Relaxed structures: P6/mmm LaGa2(0001) on Fd-3m LuIr2(100)

5 cells of LaGa2(0001) on 3 of LuIr2(100), with [1-100] along [001]; the film is strained by +4.1% and +0.2% in the plane and −2.2% along its normal. The learned potential PET-MAD placed the film on the substrate, for up to three pairs of terminations. DFT then relaxed up to 6 Å on each side of the interface, with the rest of the substrate held and the rest of the film rigid, and the same atoms of each slab alone.

The interface (30 Ga, 42 Ir, 15 La and 21 Lu atoms), relaxed in r2SCAN+rVV10:
108
Lattice="5.2542 5.2542 0 -10.5085 5.2542 0 0 0 38.4" pbc="T T F"
Lu -0.013 2.625 7.184
Lu -5.267 7.879 7.184
Lu -0.013 7.879 7.184
Ir -7.877 4.031 7.926
Ir -2.623 4.031 7.926
Ir 2.631 4.031 7.926
Ir -7.88 6.47 7.928
Ir -2.625 6.47 7.928
Ir 2.629 6.47 7.928
Lu -5.263 5.251 8.974
Lu -0.008 5.251 8.974
Lu 5.246 5.251 8.974
Ir -3.936 2.627 9.743
Ir 1.318 2.627 9.743
Ir -3.936 7.881 9.743
Ir -1.341 2.629 9.765
Ir -6.595 7.883 9.765
Ir -1.341 7.883 9.765
Lu -7.888 5.252 10.748
Lu -2.634 5.252 10.748
Lu 2.621 5.252 10.748
Ir 0.002 1.31 11.617
Ir -5.254 3.935 11.622
Ir 0.001 3.935 11.622
Ir -5.252 6.564 11.617
Ir 0.002 6.564 11.617
Ir -5.254 9.189 11.622
Lu -2.627 2.627 12.559
Lu 2.627 2.627 12.559
Lu -2.627 7.881 12.559
Ir -9.195 5.254 13.488
Ir -6.568 5.254 13.488
Ir -3.941 5.254 13.488
Ir -1.314 5.254 13.488
Ir 1.314 5.254 13.488
Ir 3.941 5.254 13.488
Lu -5.246 2.626 14.422
Lu -0.003 2.636 14.41
Lu -5.227 7.903 14.429
Ir 2.585 3.945 15.304
Ir -7.908 6.559 15.345
Ir 2.587 6.571 15.313
Ir -7.745 3.952 15.417
Ir -2.668 3.965 15.354
Ir -2.626 6.574 15.391
Lu -10.455 5.277 16.297
Lu -5.255 5.26 16.267
Lu -0.025 5.295 16.292
Ir -1.236 2.597 17.058
Ir -6.522 7.911 17.073
Ir -3.872 2.667 17.25
Ir -3.922 7.981 17.23
Ir 1.395 2.573 17.264
Ir -1.246 7.819 17.312
Lu 2.638 5.235 18.02
Lu -2.652 5.387 18.205
Lu -7.93 5.05 18.33
Ir -0.135 4.087 18.881
Ir -5.322 6.576 18.891
Ir -5.226 4.081 19.034
Ir 0.045 1.411 19.112
Ir -5.473 9.274 19.101
Ga -2.263 2.607 19.486
Ir 0.588 6.593 19.479
Ga -7.672 7.791 19.49
Ga -1.621 7.676 20.007
Ga -4.052 7.856 20.7
Ga 1.511 4.326 20.811
Ga 3.674 5.622 20.831
Ga -1.045 5.12 20.957
Ga -9.471 5.313 21.022
Ga -5.968 5.643 21.031
Ga -4.254 3.28 21.122
La -0.204 2.355 22.73
La -6.515 8.432 22.692
La -3.36 5.479 22.899
La -7.538 4.085 22.978
La 0.953 6.286 23.019
Ga -2.623 2.854 25.154
Ga -5.066 3.56 25.152
Ga 1.58 3.905 25.154
Ga -0.863 4.611 25.152
Ga 3.34 5.662 25.152
Ga -5.776 6.007 25.154
Ga -8.219 6.712 25.152
Ga -1.572 7.058 25.154
Ga -4.016 7.763 25.152
Ga -4.725 10.21 25.154
La -0.16 2.157 27.236
La -7.516 4.259 27.236
La -3.312 5.31 27.236
La 0.891 6.361 27.236
La -6.465 8.463 27.236
Ga -2.622 2.849 29.524
Ga -5.065 3.557 29.527
Ga 1.581 3.9 29.524
Ga -0.861 4.608 29.527
Ga 3.342 5.659 29.527
Ga -5.774 6.002 29.524
Ga -8.217 6.71 29.527
Ga -1.571 7.053 29.524
Ga -4.014 7.761 29.527
Ga -4.724 10.205 29.524
La -0.166 2.158 31.371
La -7.522 4.259 31.371
La -3.318 5.31 31.371
La 0.885 6.361 31.371
La -6.471 8.463 31.371

The strained slab of P6/mmm LaGa2(0001) alone (30 Ga and 15 La atoms), relaxed in r2SCAN+rVV10:
45
Lattice="5.2542 5.2542 0 -10.5085 5.2542 0 0 0 24" pbc="T T F"
Ga -2.396 2.919 6.795
Ga -4.838 3.632 6.795
Ga 1.808 3.97 6.795
Ga -0.635 4.683 6.795
Ga -9.752 5.021 6.795
Ga 3.569 5.734 6.795
Ga -5.548 6.071 6.795
Ga -7.99 6.785 6.795
Ga -1.345 7.122 6.795
Ga -3.787 7.836 6.795
La 0.061 2.225 8.616
La -7.295 4.327 8.616
La -3.091 5.378 8.616
La 1.112 6.428 8.616
La -6.244 8.53 8.616
Ga -2.397 2.923 10.88
Ga -4.84 3.628 10.878
Ga 1.807 3.974 10.88
Ga -0.636 4.679 10.878
Ga -9.752 5.024 10.88
Ga 3.567 5.73 10.878
Ga -5.549 6.075 10.88
Ga -7.992 6.781 10.878
Ga -1.346 7.126 10.88
Ga -3.789 7.832 10.878
La 0.067 2.226 12.961
La -7.289 4.328 12.961
La -3.086 5.379 12.961
La 1.118 6.429 12.961
La -6.238 8.531 12.961
Ga -2.395 2.918 15.25
Ga -4.838 3.626 15.252
Ga 1.808 3.969 15.25
Ga -0.635 4.677 15.252
Ga -9.751 5.019 15.25
Ga 3.569 5.728 15.252
Ga -5.548 6.07 15.25
Ga -7.991 6.779 15.252
Ga -1.345 7.121 15.25
Ga -3.787 7.829 15.252
La 0.061 2.226 17.096
La -7.295 4.328 17.096
La -3.092 5.379 17.096
La 1.111 6.43 17.096
La -6.245 8.531 17.096

The interface (30 Ga, 42 Ir, 15 La and 21 Lu atoms), relaxed in r2SCAN+rVV10:
108
Lattice="5.2542 5.2542 0 -10.5085 5.2542 0 0 0 38.4" pbc="T T F"
Ir -7.876 6.09 7.113
Ir -2.622 6.09 7.113
Ir 2.632 6.09 7.113
Lu -5.254 5.191 7.708
Lu 0 5.191 7.708
Lu -5.254 10.446 7.708
Ir -3.878 2.581 8.586
Ir -1.367 2.583 8.586
Ir 1.376 2.581 8.586
Ir -6.622 7.837 8.586
Ir -3.878 7.835 8.586
Ir -1.367 7.837 8.586
Lu -7.88 5.152 9.552
Lu -2.625 5.152 9.552
Lu 2.629 5.152 9.552
Ir 0.004 1.331 10.418
Ir -5.25 3.951 10.369
Ir 0.004 3.951 10.369
Ir -5.25 6.586 10.418
Ir 0.004 6.586 10.418
Ir -5.25 9.205 10.369
Lu -2.625 2.589 11.349
Lu -7.879 7.843 11.349
Lu -2.625 7.843 11.349
Ir -9.195 5.254 12.271
Ir -6.568 5.254 12.271
Ir -3.941 5.254 12.271
Ir -1.314 5.254 12.271
Ir 1.314 5.254 12.271
Ir 3.941 5.254 12.271
Lu -5.254 2.627 13.2
Lu 0 2.627 13.2
Lu -5.254 7.881 13.2
Ir -2.589 3.92 14.149
Ir 2.583 3.921 14.137
Ir 2.609 6.548 14.139
Ir -2.643 9.186 14.123
Ir -7.883 6.549 14.151
Ir -2.594 6.538 14.161
Lu -10.49 5.246 15.018
Lu 0.019 5.234 15.05
Lu -5.245 5.253 15.012
Ir -3.97 7.858 15.934
Ir -1.296 2.493 16.039
Ir 1.313 2.607 16.046
Ir -3.921 2.659 16.013
Ir -6.559 7.868 15.989
Ir -1.271 7.922 15.955
Lu 2.723 5.202 16.849
Lu -2.616 5.214 16.854
Lu -7.844 5.296 16.869
Ir -0.054 4.005 17.785
Ir 0.034 6.549 17.79
Ir -5.183 9.212 17.814
Ir -5.2 4.009 17.88
Ir -5.262 6.575 17.867
Ir 0.103 1.314 17.996
Lu -2.607 7.879 18.465
Lu -2.509 2.642 18.725
Lu 2.578 2.596 18.799
Ir 1.657 5.29 19.453
Ga 4.103 4.991 19.741
Ir -8.791 5.059 19.754
Ga -1.238 5.291 19.763
Ir -3.698 5.509 19.803
Ga -6.368 5.326 19.911
Ga -0.043 7.875 20.001
Ga -5.077 7.938 20.224
Ga 0.177 1.809 20.502
Ga -2.547 7.607 21.228
Ga 0.559 4.248 21.334
Ga -3.408 3.635 21.428
Ga 2.702 6.427 21.398
La -8.594 4.939 22.744
La 3.174 3.781 22.834
La -4.409 6.02 22.961
La -0.026 6.917 22.966
La -1.087 2.808 23.235
Ga -0.434 0.345 25.21
Ga 1.326 2.101 25.208
Ga -3.586 3.497 25.21
Ga -6.03 4.203 25.208
Ga 0.617 4.548 25.21
Ga -1.827 5.254 25.208
Ga 2.377 6.305 25.208
Ga -6.739 6.65 25.21
Ga -2.536 7.701 25.21
Ga -4.979 8.406 25.208
La -1.123 2.8 27.292
La 3.08 3.851 27.292
La -8.479 4.902 27.292
La -4.276 5.953 27.292
La -0.072 7.004 27.292
Ga -0.433 0.34 29.581
Ga 1.328 2.099 29.583
Ga -3.585 3.492 29.581
Ga -6.028 4.2 29.583
Ga 0.618 4.543 29.581
Ga -1.825 5.251 29.583
Ga 2.379 6.302 29.583
Ga -6.738 6.645 29.581
Ga -2.534 7.695 29.581
Ga -4.977 8.404 29.583
La -1.129 2.801 31.427
La 3.074 3.852 31.427
La -8.485 4.902 31.427
La -4.282 5.953 31.427
La -0.079 7.004 31.427

The interface (30 Ga, 42 Ir, 15 La and 21 Lu atoms), relaxed in r2SCAN+rVV10:
108
Lattice="5.2542 5.2542 0 -10.5085 5.2542 0 0 0 38.4" pbc="T T F"
Lu -0.013 2.625 7.142
Lu -5.267 7.879 7.142
Lu -0.013 7.879 7.142
Ir -7.877 4.031 7.883
Ir -2.623 4.031 7.883
Ir 2.631 4.031 7.883
Ir -7.88 6.47 7.886
Ir -2.625 6.47 7.886
Ir 2.629 6.47 7.886
Lu -5.263 5.251 8.932
Lu -0.008 5.251 8.932
Lu 5.246 5.251 8.932
Ir -3.936 2.627 9.701
Ir -1.341 2.629 9.723
Ir 1.318 2.627 9.701
Ir -6.595 7.883 9.723
Ir -3.936 7.881 9.701
Ir -1.341 7.883 9.723
Lu -7.888 5.252 10.706
Lu -2.634 5.252 10.706
Lu 2.621 5.252 10.706
Ir 0.002 1.31 11.575
Ir -5.254 3.935 11.58
Ir 0.001 3.935 11.58
Ir -5.252 6.564 11.575
Ir 0.002 6.564 11.575
Ir -5.254 9.189 11.58
Lu -2.627 2.627 12.517
Lu 2.627 2.627 12.517
Lu -2.627 7.881 12.517
Ir -9.195 5.254 13.446
Ir -6.568 5.254 13.446
Ir -3.941 5.254 13.446
Ir -1.314 5.254 13.446
Ir 1.314 5.254 13.446
Ir 3.941 5.254 13.446
Lu 0.005 2.597 14.347
Lu -5.247 7.876 14.358
Lu 0.002 7.872 14.359
Ir -2.565 3.931 15.344
Ir 2.65 3.932 15.287
Ir -7.82 6.564 15.307
Ir 2.619 6.559 15.306
Ir -2.63 9.176 15.286
Ir -2.723 6.548 15.373
Lu -0.012 5.21 16.155
Lu -5.215 5.262 16.186
Lu -5.257 10.47 16.176
Ir -3.962 2.638 17.12
Ir 1.299 2.619 17.088
Ir -1.326 7.821 17.107
Ir -1.284 2.514 17.187
Ir -6.564 7.928 17.205
Ir -3.968 7.957 17.27
Lu -7.848 5.271 17.89
Lu 2.606 5.157 17.995
Lu -2.606 5.17 18.081
Ir 0.048 6.373 18.787
Ir 0.192 1.023 18.873
Ir -5.41 3.944 18.878
Ir -5.246 6.454 18.923
Ir 0.014 3.827 19
Ir -5.647 9.137 19.369
La -7.997 7.708 20.505
La -3.105 8.346 20.474
La -1.619 1.885 20.731
La -4.611 4.57 21.301
La -0.292 5.698 21.327
Ga -5.877 9.49 22.222
Ga -7.098 5.331 22.965
Ga -2.825 6.399 23.042
Ga 0.371 3.179 23.128
Ga -3.806 2.156 23.248
Ga 2.242 4.937 23.191
Ga -9.524 5.976 23.189
Ga -5.302 7.133 23.245
Ga -2.075 3.939 23.349
Ga -1.067 8.151 23.452
La -7.7 7.766 25.197
La -3.537 8.861 25.229
La -1.362 1.449 25.274
La -4.55 4.672 25.334
La -0.298 5.664 25.346
Ga -3.845 2.172 27.465
Ga 0.358 3.223 27.465
Ga -2.085 3.929 27.463
Ga 2.118 4.979 27.463
Ga -6.998 5.325 27.465
Ga -9.441 6.03 27.463
Ga -2.794 6.375 27.465
Ga -5.238 7.081 27.463
Ga -1.035 8.132 27.463
Ga -5.947 9.528 27.465
La -1.383 1.476 29.611
La -4.536 4.628 29.611
La -0.333 5.679 29.611
La -7.688 7.781 29.611
La -3.485 8.832 29.611
Ga -3.843 2.164 31.405
Ga 0.36 3.215 31.405
Ga -2.085 3.923 31.402
Ga 2.118 4.974 31.402
Ga -6.995 5.317 31.405
Ga -9.441 6.025 31.402
Ga -2.792 6.368 31.405
Ga -5.238 7.076 31.402
Ga -1.034 8.127 31.402
Ga -5.945 9.52 31.405

The strained slab of P6/mmm LaGa2(0001) alone (30 Ga and 15 La atoms), relaxed in r2SCAN+rVV10:
45
Lattice="5.2542 5.2542 0 -10.5085 5.2542 0 0 0 24" pbc="T T F"
La -1.399 1.486 6.848
La -4.55 4.636 6.848
La -0.345 5.688 6.848
La -7.705 7.789 6.847
La -3.498 8.84 6.848
Ga -3.853 2.179 8.715
Ga 0.351 3.23 8.713
Ga -7.006 5.332 8.711
Ga -2.803 6.383 8.712
Ga -5.955 9.534 8.709
Ga -2.088 3.948 8.792
Ga 2.116 4.998 8.799
Ga -9.445 6.048 8.799
Ga -5.241 7.1 8.802
Ga -1.037 8.151 8.796
La -1.396 1.487 11.015
La -4.549 4.639 11.015
La -0.346 5.69 11.015
La -7.701 7.792 11.015
La -3.498 8.843 11.015
Ga -3.852 2.185 13.146
Ga 0.352 3.236 13.146
Ga -2.092 3.942 13.145
Ga 2.112 4.993 13.145
Ga -7.004 5.338 13.146
Ga -9.448 6.043 13.145
Ga -2.801 6.389 13.146
Ga -5.244 7.094 13.145
Ga -1.041 8.145 13.145
Ga -5.953 9.541 13.146
La -1.39 1.489 15.292
La -4.542 4.641 15.292
La -0.339 5.692 15.292
La -7.695 7.794 15.292
La -3.491 8.845 15.292
Ga -3.849 2.178 17.087
Ga 0.354 3.228 17.087
Ga -2.091 3.936 17.084
Ga 2.112 4.987 17.084
Ga -7.002 5.33 17.087
Ga -9.447 6.038 17.084
Ga -2.799 6.381 17.087
Ga -5.244 7.089 17.084
Ga -1.041 8.14 17.084
Ga -5.951 9.533 17.087
